Relaxed crystal structures

KCuZrTe3 (Cmcm), relaxed in r2SCAN:
{"group": "Cmcm", "cell": {"a": 4.144, "b": 15.773, "c": 10.943}, "sites": [["K", "4c", 0, 0.2486, 0.25], ["Cu", "4c", 0, 0.5312, 0.25], ["Zr", "4a", 0, 0, 0], ["Te", "4c", 0, 0.9304, 0.25], ["Te", "8f", 0, 0.3748, 0.556]]}

BaCuScTeS2 (Cmcm), relaxed in r2SCAN:
{"group": "Cmcm", "cell": {"a": 3.999, "b": 14.447, "c": 10.562}, "sites": [["Ba", "4c", 0, 0.2177, 0.25], ["Cu", "4c", 0, 0.5244, 0.25], ["Sc", "4a", 0, 0, 0], ["Te", "4c", 0, 0.9111, 0.25], ["S", "8f", 0, 0.389, 0.5675]]}

SrLuCuTe3 (Cmcm), relaxed in r2SCAN:
{"group": "Cmcm", "cell": {"a": 4.31, "b": 14.498, "c": 11.211}, "sites": [["Sr", "4c", 0, 0.2449, 0.25], ["Cu", "4c", 0, 0.5295, 0.25], ["Lu", "4a", 0, 0, 0], ["Te", "4c", 0, 0.9222, 0.25], ["Te", "8f", 0, 0.3618, 0.5625]]}

BaCuScTe2S (Cmcm), relaxed in r2SCAN:
{"group": "Cmcm", "cell": {"a": 4.168, "b": 14.645, "c": 10.396}, "sites": [["Ba", "4c", 0, 0.2753, 0.25], ["Cu", "4c", 0, 0.5207, 0.25], ["Sc", "4a", 0, 0, 0], ["S", "4c", 0, 0.9436, 0.25], ["Te", "8f", 0, 0.3657, 0.5564]]}

SrCuScTe2Se (Cmcm), relaxed in r2SCAN:
{"group": "Cmcm", "cell": {"a": 4.183, "b": 14.229, "c": 10.482}, "sites": [["Sr", "4c", 0, 0.266, 0.25], ["Cu", "4c", 0, 0.5243, 0.25], ["Sc", "4a", 0, 0, 0], ["Se", "4c", 0, 0.9322, 0.25], ["Te", "8f", 0, 0.3612, 0.5568]]}

BaLuCuTe2S (Cmcm), relaxed in r2SCAN:
{"group": "Cmcm", "cell": {"a": 4.24, "b": 14.745, "c": 10.528}, "sites": [["Ba", "4c", 0, 0.2771, 0.25], ["Cu", "4c", 0, 0.5223, 0.25], ["Lu", "4a", 0, 0, 0], ["S", "4c", 0, 0.9436, 0.25], ["Te", "8f", 0, 0.3621, 0.5596]]}

BaYCuTe2S (Cmcm), relaxed in r2SCAN:
{"group": "Cmcm", "cell": {"a": 4.282, "b": 14.775, "c": 10.663}, "sites": [["Ba", "4c", 0, 0.2787, 0.25], ["Cu", "4c", 0, 0.5241, 0.25], ["Y", "4a", 0, 0, 0], ["S", "4c", 0, 0.9435, 0.25], ["Te", "8f", 0, 0.3596, 0.5626]]}
